Relaxed surfaces of Ag4Zn3Al2 (P-1)

Miller indices refer to the conventional cell with roughly a = 4.9 Å, b = 5.0 Å, c = 7.0 Å, alpha = 82.9°, beta = 74.9°, gamma = 60.7°. A slab's termination, or an adsorbate's site, needn't be the most stable one. Unless it was free, the lattice is the bulk crystal's, which may come from another functional.

A (001) slab with OH added as an adsorbate (Ag24Al12HOZn18), relaxed in r2SCAN with the first 27 atoms held:
56
Lattice="-7.3059 4.266 0 -7.3803 -4.266 0 0 0 25.7752" pbc="T T F"
Ag -9.747 -2.787 5.829
Ag -4.851 -2.787 5.829
Ag -7.262 1.479 5.829
Zn -7.292 -4.173 5.876
Al -12.177 -1.314 5.911
Al -7.281 -1.314 5.911
Al -2.386 -1.314 5.911
Zn -9.702 0.093 5.876
Zn -4.807 0.093 5.876
Ag -8.065 -2.737 8.239
Ag -10.554 -1.293 8.212
Ag -5.658 -1.293 8.212
Zn -12.952 0.111 8.203
Zn -8.057 0.111 8.203
Zn -3.162 0.111 8.203
Ag -10.475 1.529 8.239
Ag -5.58 1.529 8.239
Ag -8.069 2.973 8.212
Al -6.412 -2.692 10.456
Zn -11.36 0.14 10.486
Zn -6.464 0.14 10.486
Zn -1.569 0.14 10.486
Al -8.822 1.574 10.456
Al -3.927 1.574 10.456
Ag -8.915 -1.196 10.566
Ag -4.019 -1.196 10.566
Ag -6.43 3.07 10.566
Ag -7.969 -2.846 12.73
Ag -10.37 1.42 12.698
Ag -5.512 1.439 12.737
Al -10.499 -1.339 12.841
Al -5.621 -1.336 12.815
Zn -12.839 0.091 12.817
Zn -7.942 0.116 12.824
Zn -3.04 0.126 12.794
Al -8.008 2.93 12.85
Ag -3.96 -1.297 14.949
Ag -6.344 -2.751 15.096
Ag -8.813 -1.288 15.056
Zn -6.36 0.114 15.104
Zn -1.442 0.133 15.117
Zn -11.218 0.152 15.067
Ag -3.847 1.521 15.067
Ag -8.758 1.551 15.116
Ag -6.336 2.952 15.146
Zn -4.731 0.128 17.338
Zn -7.268 -3.945 17.417
Al -9.615 -2.701 17.397
Al -4.69 -2.668 17.362
Ag -11.795 -1.173 17.385
Ag -2.411 -1.188 17.371
Al -7.22 1.383 17.407
Ag -7.14 -1.265 17.543
Zn -9.553 0.193 17.475
O -6.797 2.778 18.497
H -6.995 2.754 19.439

A (001) slab with OH added as an adsorbate (Ag24Al12HOZn18), relaxed in r2SCAN with the first 27 atoms held:
56
Lattice="-7.3059 4.266 0 -7.3803 -4.266 0 0 0 25.7752" pbc="T T F"
Ag -9.747 -2.787 5.829
Ag -4.851 -2.787 5.829
Ag -7.262 1.479 5.829
Zn -7.292 -4.173 5.876
Al -12.177 -1.314 5.911
Al -7.281 -1.314 5.911
Al -2.386 -1.314 5.911
Zn -9.702 0.093 5.876
Zn -4.807 0.093 5.876
Ag -8.065 -2.737 8.239
Ag -10.554 -1.293 8.212
Ag -5.658 -1.293 8.212
Zn -12.952 0.111 8.203
Zn -8.057 0.111 8.203
Zn -3.162 0.111 8.203
Ag -10.475 1.529 8.239
Ag -5.58 1.529 8.239
Ag -8.069 2.973 8.212
Al -6.412 -2.692 10.456
Zn -11.36 0.14 10.486
Zn -6.464 0.14 10.486
Zn -1.569 0.14 10.486
Al -8.822 1.574 10.456
Al -3.927 1.574 10.456
Ag -8.915 -1.196 10.566
Ag -4.019 -1.196 10.566
Ag -6.43 3.07 10.566
Ag -7.954 -2.842 12.727
Ag -10.398 1.437 12.734
Ag -5.489 1.428 12.701
Al -10.493 -1.316 12.823
Al -5.605 -1.342 12.845
Zn -12.837 0.117 12.809
Zn -7.947 0.114 12.787
Zn -3.028 0.101 12.764
Al -7.997 2.93 12.848
Ag -8.838 -1.281 14.999
Ag -3.944 -1.294 15.045
Ag -3.833 1.503 14.99
Zn -11.249 0.138 15.134
Zn -1.463 0.117 15.085
Zn -6.352 0.168 15.059
Ag -8.766 1.544 15.086
Ag -6.334 2.984 15.051
Ag -6.355 -2.734 15.178
Al -9.635 -2.715 17.326
Ag -11.982 -1.392 17.354
Ag -7.284 -1.027 17.37
Zn -14.637 0.007 17.393
Zn -9.657 0.157 17.433
Zn -4.713 0.152 17.369
Al -11.898 1.585 17.422
Al -7.139 1.594 17.374
Ag -2.316 -1.255 17.527
O -5.956 -3.091 18.553
H -5.795 -3.34 19.47
